Relaxed structures from a DFT study of an adlayer of NH2 on Mo/N-terminated β-Mo2N(001)

They can include metastable forms and reference structures, such as a clean host or a free molecule. Learned potentials proposed many of the starting structures, and made any amorphous part.

A slab (H2Mo72N37), relaxed in rev-vdW-DF2 with the first 72 atoms held:
111
Lattice="12.0037 0 0 -3.0009 9.0027 0 0 0 27.5" pbc="T T F"
Mo 1.511 1.5 6
Mo 7.512 1.5 6
Mo -1.49 4.501 6
Mo 4.511 4.501 6
Mo 1.51 7.502 6
Mo 7.512 7.502 6
N 0.01 0 6.094
N 6.012 0 6.094
N 3.011 3.001 6.094
N 9.013 3.001 6.094
N 0.01 6.002 6.094
N 6.012 6.002 6.094
Mo 4.511 1.5 6.189
Mo 10.513 1.5 6.189
Mo 1.511 4.501 6.189
Mo 7.512 4.501 6.189
Mo -1.49 7.502 6.189
Mo 4.511 7.502 6.189
Mo 3.011 0 7.997
Mo 9.013 0 7.997
Mo 0.01 3.001 7.997
Mo 6.012 3.001 7.997
Mo 3.011 6.002 7.997
Mo 9.013 6.002 7.997
N 1.511 1.5 8.091
N 7.512 1.5 8.091
N -1.49 4.501 8.091
N 4.511 4.501 8.091
N 1.51 7.502 8.091
N 7.512 7.502 8.091
Mo 0.01 0 8.185
Mo 6.012 0 8.185
Mo 3.011 3.001 8.185
Mo 9.013 3.001 8.185
Mo 0.01 6.002 8.185
Mo 6.012 6.002 8.185
Mo 4.511 1.5 9.993
Mo 10.513 1.5 9.993
Mo 1.511 4.501 9.993
Mo 7.512 4.501 9.993
Mo -1.49 7.502 9.993
Mo 4.511 7.502 9.993
N 3.011 0 10.088
N 9.013 0 10.088
N 0.01 3.001 10.088
N 6.012 3.001 10.088
N 3.011 6.002 10.088
N 9.013 6.002 10.088
Mo 1.511 1.5 10.182
Mo 7.512 1.5 10.182
Mo -1.49 4.501 10.182
Mo 4.511 4.501 10.182
Mo 1.51 7.502 10.182
Mo 7.512 7.502 10.182
Mo 0.01 0 11.99
Mo 6.012 0 11.99
Mo 3.011 3.001 11.99
Mo 9.013 3.001 11.99
Mo 0.01 6.002 11.99
Mo 6.012 6.002 11.99
N 4.511 1.5 12.084
N 10.513 1.5 12.084
N 1.511 4.501 12.084
N 7.512 4.501 12.084
N -1.49 7.502 12.084
N 4.511 7.502 12.084
Mo 3.011 0 12.178
Mo 9.013 0 12.178
Mo 0.01 3.001 12.178
Mo 6.012 3.001 12.178
Mo 3.011 6.002 12.178
Mo 9.013 6.002 12.178
N 3.02 2.995 14.05
N 0.003 0 14.05
Mo 1.51 1.501 14.094
N 9.008 3.007 14.06
N 0.017 6.005 14.056
N 6.009 6.003 14.069
N 3.016 8.999 14.065
Mo 7.504 1.507 14.162
Mo -1.504 4.511 14.155
Mo 4.508 4.5 14.165
Mo 1.508 7.513 14.17
Mo 7.513 7.538 14.183
Mo 4.541 1.524 14.255
Mo 10.521 1.484 14.258
Mo 1.514 4.497 14.257
Mo 7.513 4.499 14.267
Mo -1.476 7.5 14.257
Mo 4.523 7.504 14.272
Mo -0.009 3.017 15.963
Mo 3.054 3.046 16.049
Mo 6.007 2.989 15.987
Mo 0.053 5.947 16.047
Mo 3.003 6 15.989
Mo 8.995 5.977 15.964
Mo -0.105 8.945 16.04
Mo 6.013 8.999 15.995
Mo 9.043 2.97 16.054
Mo 6.023 5.999 16.065
Mo -2.901 8.924 16.118
Mo 3.003 8.999 16.061
N 1.498 1.603 16.18
N 7.512 1.5 16.329
N 4.539 4.521 16.345
N 10.49 4.52 16.332
N 1.514 7.494 16.331
N 7.505 7.506 16.345
N -1.467 8.584 17.751
H -1.435 7.705 18.271
H 1.56 0.353 18.426

A slab (H8Mo72N40), relaxed in rev-vdW-DF2 with the first 72 atoms held:
120
Lattice="12.0037 0 0 -3.0009 9.0027 0 0 0 27.5" pbc="T T F"
Mo 1.511 1.5 6
Mo 7.512 1.5 6
Mo -1.49 4.501 6
Mo 4.511 4.501 6
Mo 1.51 7.502 6
Mo 7.512 7.502 6
N 0.01 0 6.094
N 6.012 0 6.094
N 3.011 3.001 6.094
N 9.013 3.001 6.094
N 0.01 6.002 6.094
N 6.012 6.002 6.094
Mo 4.511 1.5 6.189
Mo 10.513 1.5 6.189
Mo 1.511 4.501 6.189
Mo 7.512 4.501 6.189
Mo -1.49 7.502 6.189
Mo 4.511 7.502 6.189
Mo 3.011 0 7.997
Mo 9.013 0 7.997
Mo 0.01 3.001 7.997
Mo 6.012 3.001 7.997
Mo 3.011 6.002 7.997
Mo 9.013 6.002 7.997
N 1.511 1.5 8.091
N 7.512 1.5 8.091
N -1.49 4.501 8.091
N 4.511 4.501 8.091
N 1.51 7.502 8.091
N 7.512 7.502 8.091
Mo 0.01 0 8.185
Mo 6.012 0 8.185
Mo 3.011 3.001 8.185
Mo 9.013 3.001 8.185
Mo 0.01 6.002 8.185
Mo 6.012 6.002 8.185
Mo 4.511 1.5 9.993
Mo 10.513 1.5 9.993
Mo 1.511 4.501 9.993
Mo 7.512 4.501 9.993
Mo -1.49 7.502 9.993
Mo 4.511 7.502 9.993
N 3.011 0 10.088
N 9.013 0 10.088
N 0.01 3.001 10.088
N 6.012 3.001 10.088
N 3.011 6.002 10.088
N 9.013 6.002 10.088
Mo 1.511 1.5 10.182
Mo 7.512 1.5 10.182
Mo -1.49 4.501 10.182
Mo 4.511 4.501 10.182
Mo 1.51 7.502 10.182
Mo 7.512 7.502 10.182
Mo 0.01 0 11.99
Mo 6.012 0 11.99
Mo 3.011 3.001 11.99
Mo 9.013 3.001 11.99
Mo 0.01 6.002 11.99
Mo 6.012 6.002 11.99
N 4.511 1.5 12.084
N 10.513 1.5 12.084
N 1.511 4.501 12.084
N 7.512 4.501 12.084
N -1.49 7.502 12.084
N 4.511 7.502 12.084
Mo 3.011 0 12.178
Mo 9.013 0 12.178
Mo 0.01 3.001 12.178
Mo 6.012 3.001 12.178
Mo 3.011 6.002 12.178
Mo 9.013 6.002 12.178
N 6.01 0.001 14.037
N 9.02 2.994 14.039
N 6.015 6.002 14.035
Mo 7.518 1.529 14.109
N 3.009 2.999 14.054
Mo 4.512 4.528 14.064
N 0.013 5.993 14.065
N -2.977 8.996 14.063
Mo 1.519 1.55 14.199
Mo 10.569 1.515 14.247
Mo 7.568 4.51 14.243
Mo 10.496 4.505 14.174
Mo -1.432 7.533 14.25
Mo 1.51 7.543 14.165
Mo 4.543 7.497 14.247
Mo 7.493 7.499 14.167
Mo 4.548 1.489 14.252
Mo 1.572 4.521 14.25
Mo 5.879 2.947 15.982
Mo 2.982 5.971 15.951
Mo 8.924 5.954 16.05
Mo -2.904 8.972 16.045
Mo -0.005 8.951 15.992
Mo 5.879 8.958 15.998
Mo -0.073 2.923 16.077
Mo 3.112 2.904 16.114
Mo 9.21 2.954 16.105
Mo 0.086 6.006 16.052
Mo 6.221 5.965 16.097
Mo 3.139 8.894 16.096
N 7.498 1.616 16.201
N 4.501 4.614 16.154
N -1.439 4.609 16.286
N 7.535 7.628 16.295
N 1.546 1.493 16.369
N 1.529 7.534 16.353
N 4.573 2.595 17.743
N 4.554 8.561 17.741
N 10.546 2.521 17.78
N 7.562 5.503 17.759
H 7.57 4.596 18.231
H 4.59 7.674 18.249
H 10.551 1.626 18.273
H 4.611 1.714 18.26
H 7.577 0.325 18.424
H 4.575 3.366 18.419
H 10.625 3.275 18.472
H 7.64 6.241 18.468

A slab (H8Mo72N40), relaxed in rev-vdW-DF2 with the first 72 atoms held:
120
Lattice="12.0037 0 0 -3.0009 9.0027 0 0 0 27.5" pbc="T T F"
Mo 1.511 1.5 6
Mo 7.512 1.5 6
Mo -1.49 4.501 6
Mo 4.511 4.501 6
Mo 1.51 7.502 6
Mo 7.512 7.502 6
N 0.01 0 6.094
N 6.012 0 6.094
N 3.011 3.001 6.094
N 9.013 3.001 6.094
N 0.01 6.002 6.094
N 6.012 6.002 6.094
Mo 4.511 1.5 6.189
Mo 10.513 1.5 6.189
Mo 1.511 4.501 6.189
Mo 7.512 4.501 6.189
Mo -1.49 7.502 6.189
Mo 4.511 7.502 6.189
Mo 3.011 0 7.997
Mo 9.013 0 7.997
Mo 0.01 3.001 7.997
Mo 6.012 3.001 7.997
Mo 3.011 6.002 7.997
Mo 9.013 6.002 7.997
N 1.511 1.5 8.091
N 7.512 1.5 8.091
N -1.49 4.501 8.091
N 4.511 4.501 8.091
N 1.51 7.502 8.091
N 7.512 7.502 8.091
Mo 0.01 0 8.185
Mo 6.012 0 8.185
Mo 3.011 3.001 8.185
Mo 9.013 3.001 8.185
Mo 0.01 6.002 8.185
Mo 6.012 6.002 8.185
Mo 4.511 1.5 9.993
Mo 10.513 1.5 9.993
Mo 1.511 4.501 9.993
Mo 7.512 4.501 9.993
Mo -1.49 7.502 9.993
Mo 4.511 7.502 9.993
N 3.011 0 10.088
N 9.013 0 10.088
N 0.01 3.001 10.088
N 6.012 3.001 10.088
N 3.011 6.002 10.088
N 9.013 6.002 10.088
Mo 1.511 1.5 10.182
Mo 7.512 1.5 10.182
Mo -1.49 4.501 10.182
Mo 4.511 4.501 10.182
Mo 1.51 7.502 10.182
Mo 7.512 7.502 10.182
Mo 0.01 0 11.99
Mo 6.012 0 11.99
Mo 3.011 3.001 11.99
Mo 9.013 3.001 11.99
Mo 0.01 6.002 11.99
Mo 6.012 6.002 11.99
N 4.511 1.5 12.084
N 10.513 1.5 12.084
N 1.511 4.501 12.084
N 7.512 4.501 12.084
N -1.49 7.502 12.084
N 4.511 7.502 12.084
Mo 3.011 0 12.178
Mo 9.013 0 12.178
Mo 0.01 3.001 12.178
Mo 6.012 3.001 12.178
Mo 3.011 6.002 12.178
Mo 9.013 6.002 12.178
N 6.032 0.009 14.044
N 3.012 2.99 14.036
N 9.034 3.012 14.041
N -2.993 8.985 14.039
Mo 1.522 1.508 14.118
Mo 7.521 1.523 14.117
Mo 4.502 4.526 14.108
N 0.027 6.007 14.064
N 6.015 5.994 14.052
Mo 4.564 1.519 14.238
Mo 10.48 4.511 14.186
Mo -1.44 7.516 14.246
Mo 1.5 7.528 14.166
Mo 4.507 7.461 14.239
Mo 7.495 7.519 14.163
Mo 10.545 1.474 14.252
Mo 1.531 4.471 14.253
Mo 7.574 4.514 14.262
Mo 9.049 0.107 16.046
Mo 5.888 2.942 16.002
Mo 0.039 3.022 15.972
Mo 0.079 5.911 16.047
Mo 8.916 5.926 16.044
Mo 3.002 6.008 15.978
Mo -0.082 8.935 16.025
Mo 3.047 8.877 16.027
Mo 9.135 2.866 16.102
Mo 3.173 2.962 16.102
Mo 6.169 6.007 16.109
Mo -2.811 8.947 16.1
N 7.404 1.513 16.22
N 1.539 1.617 16.223
N 4.526 4.638 16.205
N 7.554 7.63 16.268
N -1.489 4.504 16.353
N 1.484 7.484 16.352
N 9.47 1.472 17.75
N 4.581 2.592 17.762
N 7.561 5.537 17.756
N -1.419 8.565 17.761
H 7.562 4.633 18.234
H 10.358 1.419 18.254
H 4.601 1.701 18.263
H -1.397 7.673 18.259
H 8.704 1.436 18.432
H 4.61 3.352 18.45
H 1.635 0.32 18.45
H 7.604 6.279 18.463

A slab (H8Mo72N40), relaxed in rev-vdW-DF2 with the first 72 atoms held:
120
Lattice="12.0037 0 0 -3.0009 9.0027 0 0 0 27.5" pbc="T T F"
Mo 1.511 1.5 6
Mo 7.512 1.5 6
Mo -1.49 4.501 6
Mo 4.511 4.501 6
Mo 1.51 7.502 6
Mo 7.512 7.502 6
N 0.01 0 6.094
N 6.012 0 6.094
N 3.011 3.001 6.094
N 9.013 3.001 6.094
N 0.01 6.002 6.094
N 6.012 6.002 6.094
Mo 4.511 1.5 6.189
Mo 10.513 1.5 6.189
Mo 1.511 4.501 6.189
Mo 7.512 4.501 6.189
Mo -1.49 7.502 6.189
Mo 4.511 7.502 6.189
Mo 3.011 0 7.997
Mo 9.013 0 7.997
Mo 0.01 3.001 7.997
Mo 6.012 3.001 7.997
Mo 3.011 6.002 7.997
Mo 9.013 6.002 7.997
N 1.511 1.5 8.091
N 7.512 1.5 8.091
N -1.49 4.501 8.091
N 4.511 4.501 8.091
N 1.51 7.502 8.091
N 7.512 7.502 8.091
Mo 0.01 0 8.185
Mo 6.012 0 8.185
Mo 3.011 3.001 8.185
Mo 9.013 3.001 8.185
Mo 0.01 6.002 8.185
Mo 6.012 6.002 8.185
Mo 4.511 1.5 9.993
Mo 10.513 1.5 9.993
Mo 1.511 4.501 9.993
Mo 7.512 4.501 9.993
Mo -1.49 7.502 9.993
Mo 4.511 7.502 9.993
N 3.011 0 10.088
N 9.013 0 10.088
N 0.01 3.001 10.088
N 6.012 3.001 10.088
N 3.011 6.002 10.088
N 9.013 6.002 10.088
Mo 1.511 1.5 10.182
Mo 7.512 1.5 10.182
Mo -1.49 4.501 10.182
Mo 4.511 4.501 10.182
Mo 1.51 7.502 10.182
Mo 7.512 7.502 10.182
Mo 0.01 0 11.99
Mo 6.012 0 11.99
Mo 3.011 3.001 11.99
Mo 9.013 3.001 11.99
Mo 0.01 6.002 11.99
Mo 6.012 6.002 11.99
N 4.511 1.5 12.084
N 10.513 1.5 12.084
N 1.511 4.501 12.084
N 7.512 4.501 12.084
N -1.49 7.502 12.084
N 4.511 7.502 12.084
Mo 3.011 0 12.178
Mo 9.013 0 12.178
Mo 0.01 3.001 12.178
Mo 6.012 3.001 12.178
Mo 3.011 6.002 12.178
Mo 9.013 6.002 12.178
N 3.019 2.998 14.048
N 9.02 2.997 14.047
N 0.017 5.994 14.043
N 6.019 5.994 14.043
N 0.021 0 14.055
N 6.023 0 14.054
Mo -1.487 4.54 14.123
Mo 4.516 4.54 14.123
Mo 1.498 7.496 14.13
Mo 7.5 7.496 14.13
Mo 1.511 1.548 14.184
Mo 7.513 1.548 14.183
Mo 1.574 4.508 14.245
Mo 7.576 4.508 14.245
Mo -1.432 7.519 14.241
Mo 4.57 7.518 14.24
Mo 4.544 1.499 14.256
Mo 10.546 1.499 14.255
Mo -0.113 2.931 16.026
Mo 5.889 2.931 16.025
Mo 2.915 5.947 16.042
Mo 8.918 5.946 16.042
Mo -2.872 8.963 16.037
Mo -0.028 8.977 15.962
Mo 3.129 8.962 16.036
Mo 5.974 8.977 15.962
Mo 3.123 2.889 16.105
Mo 9.127 2.888 16.105
Mo 0.195 5.976 16.11
Mo 6.197 5.977 16.11
N -1.482 4.598 16.206
N 4.519 4.599 16.206
N 1.531 7.634 16.259
N 7.534 7.634 16.259
N 1.52 1.523 16.364
N 7.521 1.523 16.363
N 4.534 2.56 17.754
N 10.538 2.559 17.754
N 1.574 5.546 17.769
N 7.576 5.546 17.769
H 4.566 1.678 18.272
H 10.57 1.677 18.273
H 1.583 4.645 18.251
H 7.585 4.645 18.251
H 4.56 3.335 18.427
H 10.564 3.334 18.428
H 1.625 6.29 18.472
H 7.628 6.29 18.472

A slab (H8Mo72N40), relaxed in rev-vdW-DF2 with the first 72 atoms held:
120
Lattice="12.0037 0 0 -3.0009 9.0027 0 0 0 27.5" pbc="T T F"
Mo 1.511 1.5 6
Mo 7.512 1.5 6
Mo -1.49 4.501 6
Mo 4.511 4.501 6
Mo 1.51 7.502 6
Mo 7.512 7.502 6
N 0.01 0 6.094
N 6.012 0 6.094
N 3.011 3.001 6.094
N 9.013 3.001 6.094
N 0.01 6.002 6.094
N 6.012 6.002 6.094
Mo 4.511 1.5 6.189
Mo 10.513 1.5 6.189
Mo 1.511 4.501 6.189
Mo 7.512 4.501 6.189
Mo -1.49 7.502 6.189
Mo 4.511 7.502 6.189
Mo 3.011 0 7.997
Mo 9.013 0 7.997
Mo 0.01 3.001 7.997
Mo 6.012 3.001 7.997
Mo 3.011 6.002 7.997
Mo 9.013 6.002 7.997
N 1.511 1.5 8.091
N 7.512 1.5 8.091
N -1.49 4.501 8.091
N 4.511 4.501 8.091
N 1.51 7.502 8.091
N 7.512 7.502 8.091
Mo 0.01 0 8.185
Mo 6.012 0 8.185
Mo 3.011 3.001 8.185
Mo 9.013 3.001 8.185
Mo 0.01 6.002 8.185
Mo 6.012 6.002 8.185
Mo 4.511 1.5 9.993
Mo 10.513 1.5 9.993
Mo 1.511 4.501 9.993
Mo 7.512 4.501 9.993
Mo -1.49 7.502 9.993
Mo 4.511 7.502 9.993
N 3.011 0 10.088
N 9.013 0 10.088
N 0.01 3.001 10.088
N 6.012 3.001 10.088
N 3.011 6.002 10.088
N 9.013 6.002 10.088
Mo 1.511 1.5 10.182
Mo 7.512 1.5 10.182
Mo -1.49 4.501 10.182
Mo 4.511 4.501 10.182
Mo 1.51 7.502 10.182
Mo 7.512 7.502 10.182
Mo 0.01 0 11.99
Mo 6.012 0 11.99
Mo 3.011 3.001 11.99
Mo 9.013 3.001 11.99
Mo 0.01 6.002 11.99
Mo 6.012 6.002 11.99
N 4.511 1.5 12.084
N 10.513 1.5 12.084
N 1.511 4.501 12.084
N 7.512 4.501 12.084
N -1.49 7.502 12.084
N 4.511 7.502 12.084
Mo 3.011 0 12.178
Mo 9.013 0 12.178
Mo 0.01 3.001 12.178
Mo 6.012 3.001 12.178
Mo 3.011 6.002 12.178
Mo 9.013 6.002 12.178
N 0.008 0.001 14.041
N 9.013 3.003 14.047
N 6.015 5.998 14.046
N 3.01 8.987 14.049
Mo 7.507 1.525 14.124
N 3.004 2.99 14.054
Mo 4.507 4.515 14.133
Mo 10.485 4.497 14.127
N 0.009 5.996 14.052
Mo 7.495 7.489 14.123
Mo 1.466 1.486 14.185
Mo 4.519 1.486 14.245
Mo 1.494 4.447 14.25
Mo 7.498 4.488 14.23
Mo 1.491 7.466 14.182
Mo 4.472 7.472 14.247
Mo 10.507 1.454 14.251
Mo -1.491 7.467 14.256
Mo 3.062 0.005 15.988
Mo 5.942 0.006 16.037
Mo 9.078 0.135 16
Mo 3.045 2.876 16.041
Mo 6.037 3.041 15.959
Mo 0.097 3.121 16.031
Mo 3.138 6.083 16.034
Mo 9.067 6.123 16.036
Mo 9.01 2.862 16.104
Mo 0.107 5.881 16.115
Mo 5.881 5.982 16.109
Mo -2.882 8.855 16.112
N 7.395 1.483 16.246
N 10.419 4.499 16.214
N 7.404 7.505 16.207
N 1.499 1.462 16.349
N 4.466 4.382 16.255
N 1.488 7.488 16.353
N 9.466 1.456 17.749
N 0.467 4.471 17.756
N 4.491 6.454 17.756
N 9.425 7.473 17.779
H 10.368 1.448 18.23
H 4.509 7.355 18.24
H 1.348 4.454 18.275
H -1.706 7.434 18.31
H -0.307 4.438 18.43
H 8.639 7.43 18.437
H 8.724 1.419 18.455
H 4.449 5.712 18.462

A slab (H12Mo72N42), relaxed in rev-vdW-DF2 with the first 72 atoms held:
126
Lattice="12.0037 0 0 -3.0009 9.0027 0 0 0 27.5" pbc="T T F"
Mo 1.511 1.5 6
Mo 7.512 1.5 6
Mo -1.49 4.501 6
Mo 4.511 4.501 6
Mo 1.51 7.502 6
Mo 7.512 7.502 6
N 0.01 0 6.094
N 6.012 0 6.094
N 3.011 3.001 6.094
N 9.013 3.001 6.094
N 0.01 6.002 6.094
N 6.012 6.002 6.094
Mo 4.511 1.5 6.189
Mo 10.513 1.5 6.189
Mo 1.511 4.501 6.189
Mo 7.512 4.501 6.189
Mo -1.49 7.502 6.189
Mo 4.511 7.502 6.189
Mo 3.011 0 7.997
Mo 9.013 0 7.997
Mo 0.01 3.001 7.997
Mo 6.012 3.001 7.997
Mo 3.011 6.002 7.997
Mo 9.013 6.002 7.997
N 1.511 1.5 8.091
N 7.512 1.5 8.091
N -1.49 4.501 8.091
N 4.511 4.501 8.091
N 1.51 7.502 8.091
N 7.512 7.502 8.091
Mo 0.01 0 8.185
Mo 6.012 0 8.185
Mo 3.011 3.001 8.185
Mo 9.013 3.001 8.185
Mo 0.01 6.002 8.185
Mo 6.012 6.002 8.185
Mo 4.511 1.5 9.993
Mo 10.513 1.5 9.993
Mo 1.511 4.501 9.993
Mo 7.512 4.501 9.993
Mo -1.49 7.502 9.993
Mo 4.511 7.502 9.993
N 3.011 0 10.088
N 9.013 0 10.088
N 0.01 3.001 10.088
N 6.012 3.001 10.088
N 3.011 6.002 10.088
N 9.013 6.002 10.088
Mo 1.511 1.5 10.182
Mo 7.512 1.5 10.182
Mo -1.49 4.501 10.182
Mo 4.511 4.501 10.182
Mo 1.51 7.502 10.182
Mo 7.512 7.502 10.182
Mo 0.01 0 11.99
Mo 6.012 0 11.99
Mo 3.011 3.001 11.99
Mo 9.013 3.001 11.99
Mo 0.01 6.002 11.99
Mo 6.012 6.002 11.99
N 4.511 1.5 12.084
N 10.513 1.5 12.084
N 1.511 4.501 12.084
N 7.512 4.501 12.084
N -1.49 7.502 12.084
N 4.511 7.502 12.084
Mo 3.011 0 12.178
Mo 9.013 0 12.178
Mo 0.01 3.001 12.178
Mo 6.012 3.001 12.178
Mo 3.011 6.002 12.178
Mo 9.013 6.002 12.178
N 5.999 0.006 14.039
N 12 0.005 14.039
N 2.998 3.006 14.039
N 9 3.006 14.039
N -0.003 6.008 14.039
N 5.999 6.007 14.039
Mo 1.508 1.468 14.147
Mo 7.51 1.469 14.149
Mo 4.509 4.47 14.148
Mo 10.511 4.47 14.148
Mo 1.508 7.471 14.148
Mo 7.51 7.47 14.148
Mo 4.436 1.486 14.24
Mo 10.438 1.486 14.24
Mo 1.435 4.487 14.24
Mo 7.437 4.487 14.24
Mo -1.566 7.487 14.24
Mo 4.436 7.487 14.24
Mo 3.113 0.059 16.006
Mo 9.115 0.059 16.006
Mo 0.112 3.06 16.006
Mo 6.113 3.06 16.006
Mo 3.113 6.061 16.006
Mo 9.115 6.061 16.006
Mo 5.816 0.061 16.094
Mo 11.818 0.061 16.094
Mo 2.816 3.064 16.094
Mo 8.816 3.062 16.095
Mo -0.185 6.063 16.094
Mo 5.817 6.064 16.094
N 1.479 1.377 16.256
N 7.48 1.377 16.258
N 4.48 4.378 16.257
N 10.481 4.377 16.257
N 1.478 7.379 16.257
N 7.48 7.379 16.258
N 4.441 0.463 17.76
N 10.444 0.464 17.76
N 1.441 3.465 17.759
N 7.442 3.465 17.76
N -1.56 6.465 17.76
N 4.442 6.466 17.759
H 4.42 1.362 18.247
H 10.424 1.363 18.246
H 1.421 4.364 18.246
H 7.421 4.364 18.246
H -1.581 7.364 18.247
H 4.421 7.365 18.247
H 1.395 2.712 18.455
H 7.396 2.713 18.456
H -1.605 5.712 18.456
H 4.396 5.713 18.456
H 1.394 8.713 18.456
H 7.398 8.715 18.456

A slab (H12Mo72N42), relaxed in rev-vdW-DF2 with the first 72 atoms held:
126
Lattice="12.0037 0 0 -3.0009 9.0027 0 0 0 27.5" pbc="T T F"
Mo 1.511 1.5 6
Mo 7.512 1.5 6
Mo -1.49 4.501 6
Mo 4.511 4.501 6
Mo 1.51 7.502 6
Mo 7.512 7.502 6
N 0.01 0 6.094
N 6.012 0 6.094
N 3.011 3.001 6.094
N 9.013 3.001 6.094
N 0.01 6.002 6.094
N 6.012 6.002 6.094
Mo 4.511 1.5 6.189
Mo 10.513 1.5 6.189
Mo 1.511 4.501 6.189
Mo 7.512 4.501 6.189
Mo -1.49 7.502 6.189
Mo 4.511 7.502 6.189
Mo 3.011 0 7.997
Mo 9.013 0 7.997
Mo 0.01 3.001 7.997
Mo 6.012 3.001 7.997
Mo 3.011 6.002 7.997
Mo 9.013 6.002 7.997
N 1.511 1.5 8.091
N 7.512 1.5 8.091
N -1.49 4.501 8.091
N 4.511 4.501 8.091
N 1.51 7.502 8.091
N 7.512 7.502 8.091
Mo 0.01 0 8.185
Mo 6.012 0 8.185
Mo 3.011 3.001 8.185
Mo 9.013 3.001 8.185
Mo 0.01 6.002 8.185
Mo 6.012 6.002 8.185
Mo 4.511 1.5 9.993
Mo 10.513 1.5 9.993
Mo 1.511 4.501 9.993
Mo 7.512 4.501 9.993
Mo -1.49 7.502 9.993
Mo 4.511 7.502 9.993
N 3.011 0 10.088
N 9.013 0 10.088
N 0.01 3.001 10.088
N 6.012 3.001 10.088
N 3.011 6.002 10.088
N 9.013 6.002 10.088
Mo 1.511 1.5 10.182
Mo 7.512 1.5 10.182
Mo -1.49 4.501 10.182
Mo 4.511 4.501 10.182
Mo 1.51 7.502 10.182
Mo 7.512 7.502 10.182
Mo 0.01 0 11.99
Mo 6.012 0 11.99
Mo 3.011 3.001 11.99
Mo 9.013 3.001 11.99
Mo 0.01 6.002 11.99
Mo 6.012 6.002 11.99
N 4.511 1.5 12.084
N 10.513 1.5 12.084
N 1.511 4.501 12.084
N 7.512 4.501 12.084
N -1.49 7.502 12.084
N 4.511 7.502 12.084
Mo 3.011 0 12.178
Mo 9.013 0 12.178
Mo 0.01 3.001 12.178
Mo 6.012 3.001 12.178
Mo 3.011 6.002 12.178
Mo 9.013 6.002 12.178
N 0.002 0.003 14.039
N 3.004 3.01 14.037
N 9.003 3.004 14.027
N 0.007 6.002 14.045
N 6.011 5.996 14.043
N 6.005 0.001 14.127
Mo 1.489 1.48 14.085
Mo 7.496 1.482 14.084
Mo 7.539 7.5 14.15
Mo 4.451 1.498 14.228
Mo 10.443 1.485 14.244
Mo 1.447 4.504 14.238
Mo 4.495 4.455 14.18
Mo 7.451 4.459 14.235
Mo 10.498 4.463 14.155
Mo -1.536 7.491 14.239
Mo 1.529 7.494 14.188
Mo 4.48 7.468 14.243
Mo 3.098 0.098 15.96
Mo 9.089 0.069 16
Mo 6.123 3.05 16.025
Mo 0.134 3.063 15.994
Mo 5.988 5.975 16.017
Mo 3.107 6.111 16.006
Mo 9.118 6.051 16.006
Mo 11.801 0.033 16.098
Mo 2.874 3.124 16.091
Mo 8.836 3.059 16.09
Mo -0.213 6.019 16.101
N 1.5 1.414 16.178
N 7.457 1.367 16.169
Mo 2.797 8.836 16.219
N 10.464 4.355 16.275
N 4.504 4.476 16.348
N 1.337 7.332 16.285
N 7.477 7.386 16.279
N 4.312 0.485 17.743
N 1.47 3.45 17.747
N 3.483 7.385 17.748
N 10.433 0.471 17.758
N 7.468 3.359 17.782
N -1.575 6.453 17.767
H 4.345 1.426 18.142
H 4.425 7.445 18.144
H 10.418 1.37 18.243
H -1.582 7.361 18.238
H 7.445 4.23 18.315
H 1.442 4.332 18.263
H 7.426 2.57 18.437
H 1.441 2.676 18.42
H -1.647 5.713 18.475
H 2.818 7.289 18.525
H 7.374 8.723 18.455
H 1.213 8.817 18.514
